Relaxed crystal structures

Cu12PdO4(PO4)3 (Cm), relaxed in r2SCAN:
{"group": "Cm", "cell": {"a": 10.927, "b": 6.231, "c": 11.014, "beta": 93.2}, "sites": [["Cu", "2a", 0, 0, 0], ["Cu", "2a", 0.0207, 0, 0.4933], ["Cu", "2a", 0.2244, 0, 0.2169], ["Cu", "2a", 0.3156, 0, 0.7401], ["Cu", "4b", 0.0488, 0.2065, 0.7308], ["Cu", "4b", 0.2038, 0.2003, 0.988], ["Cu", "4b", 0.2214, 0.2369, 0.4953], ["Cu", "4b", 0.4998, 0.1976, 0.2929], ["Pd", "2a", 0.4061, 0, 0.5267], ["P", "2a", 0.4645, 0, 0.0199], ["P", "2a", 0.7771, 0, 0.7241], ["P", "2a", 0.7866, 0, 0.185], ["O", "2a", 0.2624, 0, 0.4023], ["O", "2a", 0.3367, 0, 0.9516], ["O", "2a", 0.4487, 0, 0.1585], ["O", "2a", 0.4837, 0, 0.6982], ["O", "2a", 0.7521, 0, 0.5838], ["O", "2a", 0.8016, 0, 0.0449], ["O", "2a", 0.9165, 0, 0.7583], ["O", "2a", 0.9167, 0, 0.2502], ["O", "4b", 0.0326, 0.2997, 0.9808], ["O", "4b", 0.0433, 0.2787, 0.4596], ["O", "4b", 0.2113, 0.3027, 0.2203], ["O", "4b", 0.2215, 0.2931, 0.7751]]}

Cu12OsO4(PO4)3 (P1), relaxed in r2SCAN:
{"group": "P1", "cell": {"a": 10.808, "b": 6.26, "c": 6.247, "alpha": 120.05, "beta": 92.14, "gamma": 89.61}, "sites": [["Cu", "1a", 0.1172, 0.1332, 0.8668], ["Cu", "1a", 0.3413, 0.8967, 0.2974], ["Cu", "1a", 0.0489, 0.1187, 0.2517], ["Cu", "1a", 0.3702, 0.9471, 0.9029], ["Cu", "1a", 0.1204, 0.7217, 0.8692], ["Cu", "1a", 0.3407, 0.3891, 0.299], ["Cu", "1a", 0.6048, 0.1572, 0.9003], ["Cu", "1a", 0.8376, 0.9067, 0.2219], ["Cu", "1a", 0.5413, 0.1659, 0.3322], ["Cu", "1a", 0.9093, 0.9144, 0.84], ["Cu", "1a", 0.6009, 0.7507, 0.9026], ["Cu", "1a", 0.838, 0.3058, 0.2223], ["Os", "1a", 0.3709, 0.3291, 0.6822], ["P", "1a", 0.0629, 0.6739, 0.3611], ["P", "1a", 0.8786, 0.3659, 0.7417], ["P", "1a", 0.5802, 0.6838, 0.3705], ["O", "1a", 0.0187, 0.3455, 0.706], ["O", "1a", 0.4361, 0.674, 0.362], ["O", "1a", 0.3198, 0.2405, 0.9194], ["O", "1a", 0.1001, 0.7974, 0.2126], ["O", "1a", 0.2571, 0.2001, 0.4126], ["O", "1a", 0.1481, 0.792, 0.601], ["O", "1a", 0.3287, 0.6704, 0.9223], ["O", "1a", 0.0981, 0.4005, 0.2126], ["O", "1a", 0.5418, 0.3792, 0.7291], ["O", "1a", 0.9257, 0.7085, 0.4237], ["O", "1a", 0.8349, 0.2355, 0.8812], ["O", "1a", 0.6237, 0.825, 0.2443], ["O", "1a", 0.806, 0.2397, 0.4879], ["O", "1a", 0.631, 0.8212, 0.6394], ["O", "1a", 0.8355, 0.6368, 0.8809], ["O", "1a", 0.6272, 0.4174, 0.2436]]}

Cu12RuO4(PO4)3 (Cm), relaxed in r2SCAN:
{"group": "Cm", "cell": {"a": 10.819, "b": 6.266, "c": 10.746, "beta": 92.82}, "sites": [["Cu", "2a", 0, 0, 0], ["Cu", "2a", 0.0318, 0, 0.4599], ["Cu", "2a", 0.2084, 0, 0.1457], ["Cu", "2a", 0.2593, 0, 0.6396], ["Cu", "4b", 0.0144, 0.2085, 0.2119], ["Cu", "4b", 0.0301, 0.2058, 0.69], ["Cu", "4b", 0.1902, 0.1984, 0.9276], ["Cu", "4b", 0.2307, 0.2423, 0.4299], ["Ru", "2a", 0.4267, 0, 0.4571], ["P", "2a", 0.4507, 0, 0.9687], ["P", "2a", 0.7615, 0, 0.15], ["P", "2a", 0.7655, 0, 0.6683], ["O", "2a", 0.2865, 0, 0.3461], ["O", "2a", 0.3233, 0, 0.8948], ["O", "2a", 0.4326, 0, 0.1095], ["O", "2a", 0.4472, 0, 0.6315], ["O", "2a", 0.761, 0, 0.5235], ["O", "2a", 0.7936, 0, 0.0126], ["O", "2a", 0.8806, 0, 0.2375], ["O", "2a", 0.9004, 0, 0.7201], ["O", "4b", 0.0202, 0.2994, 0.9259], ["O", "4b", 0.0422, 0.2811, 0.4101], ["O", "4b", 0.1863, 0.3023, 0.1844], ["O", "4b", 0.2023, 0.2965, 0.7134]]}

Cu12RhO4(PO4)3 (P1), relaxed in r2SCAN:
{"group": "P1", "cell": {"a": 10.806, "b": 6.236, "c": 6.292, "alpha": 120.22, "beta": 89.83, "gamma": 91.63}, "sites": [["Cu", "1a", 0.1172, 0.1332, 0.8668], ["Cu", "1a", 0.4121, 0.9392, 0.0396], ["Cu", "1a", 0.1811, 0.1409, 0.2536], ["Cu", "1a", 0.4011, 0.9095, 0.5911], ["Cu", "1a", 0.2091, 0.5737, 0.7182], ["Cu", "1a", 0.401, 0.387, 0.0795], ["Cu", "1a", 0.6313, 0.2274, 0.7674], ["Cu", "1a", 0.9376, 0.9402, 0.1127], ["Cu", "1a", 0.6304, 0.1736, 0.2402], ["Cu", "1a", 0.8904, 0.9368, 0.7163], ["Cu", "1a", 0.6383, 0.7572, 0.8283], ["Cu", "1a", 0.8878, 0.3399, 0.1083], ["Rh", "1a", 0.4134, 0.3377, 0.6548], ["P", "1a", 0.1057, 0.6915, 0.3226], ["P", "1a", 0.93, 0.3947, 0.6533], ["P", "1a", 0.6347, 0.7012, 0.3016], ["O", "1a", 0.0672, 0.3728, 0.6995], ["O", "1a", 0.4907, 0.6867, 0.3053], ["O", "1a", 0.3073, 0.1805, 0.7955], ["O", "1a", 0.1935, 0.8288, 0.2369], ["O", "1a", 0.3768, 0.2377, 0.2992], ["O", "1a", 0.118, 0.7942, 0.6034], ["O", "1a", 0.3727, 0.6859, 0.7319], ["O", "1a", 0.1439, 0.4165, 0.1992], ["O", "1a", 0.59, 0.3988, 0.5969], ["O", "1a", 0.969, 0.7069, 0.2606], ["O", "1a", 0.852, 0.2584, 0.7608], ["O", "1a", 0.678, 0.8407, 0.1688], ["O", "1a", 0.8974, 0.2698, 0.3783], ["O", "1a", 0.6821, 0.8455, 0.5702], ["O", "1a", 0.8884, 0.6644, 0.7802], ["O", "1a", 0.6813, 0.4339, 0.1572]]}

Cu12IrO4(PO4)3 (P1), relaxed in r2SCAN:
{"group": "P1", "cell": {"a": 10.851, "b": 6.287, "c": 6.238, "alpha": 120.5, "beta": 88.97, "gamma": 90.38}, "sites": [["Cu", "1a", 0.1172, 0.1332, 0.8668], ["Cu", "1a", 0.338, 0.6872, 0.0997], ["Cu", "1a", 0.1409, 0.1514, 0.4405], ["Cu", "1a", 0.3359, 0.6886, 0.6028], ["Cu", "1a", 0.046, 0.7547, 0.8691], ["Cu", "1a", 0.3425, 0.1035, 0.069], ["Cu", "1a", 0.5437, 0.066, 0.824], ["Cu", "1a", 0.8228, 0.7906, 0.067], ["Cu", "1a", 0.575, 0.0753, 0.2397], ["Cu", "1a", 0.8235, 0.7734, 0.6626], ["Cu", "1a", 0.5499, 0.5951, 0.7948], ["Cu", "1a", 0.8692, 0.1828, 0.0652], ["Ir", "1a", 0.3411, 0.3291, 0.6683], ["P", "1a", 0.0464, 0.6464, 0.3133], ["P", "1a", 0.8672, 0.2695, 0.6112], ["P", "1a", 0.5746, 0.6006, 0.296], ["O", "1a", 0.004, 0.3453, 0.6332], ["O", "1a", 0.4303, 0.6072, 0.3064], ["O", "1a", 0.3543, 0.0552, 0.7551], ["O", "1a", 0.0526, 0.8235, 0.2083], ["O", "1a", 0.3014, 0.047, 0.3229], ["O", "1a", 0.0916, 0.8014, 0.5871], ["O", "1a", 0.2437, 0.622, 0.8231], ["O", "1a", 0.1363, 0.4292, 0.1733], ["O", "1a", 0.5191, 0.2442, 0.6029], ["O", "1a", 0.9125, 0.5614, 0.3044], ["O", "1a", 0.8407, 0.1136, 0.7315], ["O", "1a", 0.6171, 0.7359, 0.1588], ["O", "1a", 0.8247, 0.125, 0.3404], ["O", "1a", 0.6219, 0.7313, 0.5645], ["O", "1a", 0.7894, 0.5088, 0.7481], ["O", "1a", 0.6203, 0.3321, 0.152]]}

Cu12PtO4(PO4)3 (Cm), relaxed in r2SCAN:
{"group": "Cm", "cell": {"a": 10.836, "b": 6.217, "c": 11.164, "beta": 92.7}, "sites": [["Cu", "2a", 0, 0, 0], ["Cu", "2a", 0.001, 0, 0.51], ["Cu", "2a", 0.2316, 0, 0.2331], ["Cu", "2a", 0.244, 0, 0.709], ["Cu", "4b", 0.0042, 0.3011, 0.2993], ["Cu", "4b", 0.0355, 0.2122, 0.7176], ["Cu", "4b", 0.202, 0.2374, 0.5185], ["Cu", "4b", 0.2079, 0.2053, 0.9886], ["Pt", "2a", 0.3854, 0, 0.5288], ["P", "2a", 0.4697, 0, 0.0294], ["P", "2a", 0.7774, 0, 0.7413], ["P", "2a", 0.7934, 0, 0.1938], ["O", "2a", 0.2356, 0, 0.4165], ["O", "2a", 0.3394, 0, 0.9694], ["O", "2a", 0.4617, 0, 0.167], ["O", "2a", 0.4901, 0, 0.6792], ["O", "2a", 0.7565, 0, 0.6019], ["O", "2a", 0.8034, 0, 0.0544], ["O", "2a", 0.9175, 0, 0.7783], ["O", "2a", 0.9267, 0, 0.2522], ["O", "4b", 0.0266, 0.2798, 0.4665], ["O", "4b", 0.0368, 0.2991, 0.9877], ["O", "4b", 0.2199, 0.2936, 0.7911], ["O", "4b", 0.2199, 0.3017, 0.2322]]}

Cu12AuO4(PO4)3 (Cm), relaxed in r2SCAN:
{"group": "Cm", "cell": {"a": 10.785, "b": 6.275, "c": 11.384, "beta": 95.5}, "sites": [["Cu", "2a", 0, 0, 0], ["Cu", "2a", 0.0639, 0, 0.4618], ["Cu", "2a", 0.239, 0, 0.2077], ["Cu", "2a", 0.3205, 0, 0.7405], ["Cu", "4b", 0.0204, 0.306, 0.2815], ["Cu", "4b", 0.0946, 0.2157, 0.7366], ["Cu", "4b", 0.2043, 0.1991, 0.9845], ["Cu", "4b", 0.2619, 0.2423, 0.467], ["Au", "2a", 0.4407, 0, 0.5499], ["P", "2a", 0.4688, 0, 0.0162], ["P", "2a", 0.8004, 0, 0.1757], ["P", "2a", 0.8237, 0, 0.6998], ["O", "2a", 0.3247, 0, 0.3904], ["O", "2a", 0.3359, 0, 0.9516], ["O", "2a", 0.4606, 0, 0.151], ["O", "2a", 0.5118, 0, 0.7231], ["O", "2a", 0.7936, 0, 0.5646], ["O", "2a", 0.8078, 0, 0.039], ["O", "2a", 0.9355, 0, 0.2369], ["O", "2a", 0.9654, 0, 0.736], ["O", "4b", 0.0346, 0.2998, 0.9776], ["O", "4b", 0.0838, 0.2777, 0.4387], ["O", "4b", 0.227, 0.3024, 0.2102], ["O", "4b", 0.2687, 0.3003, 0.7537]]}
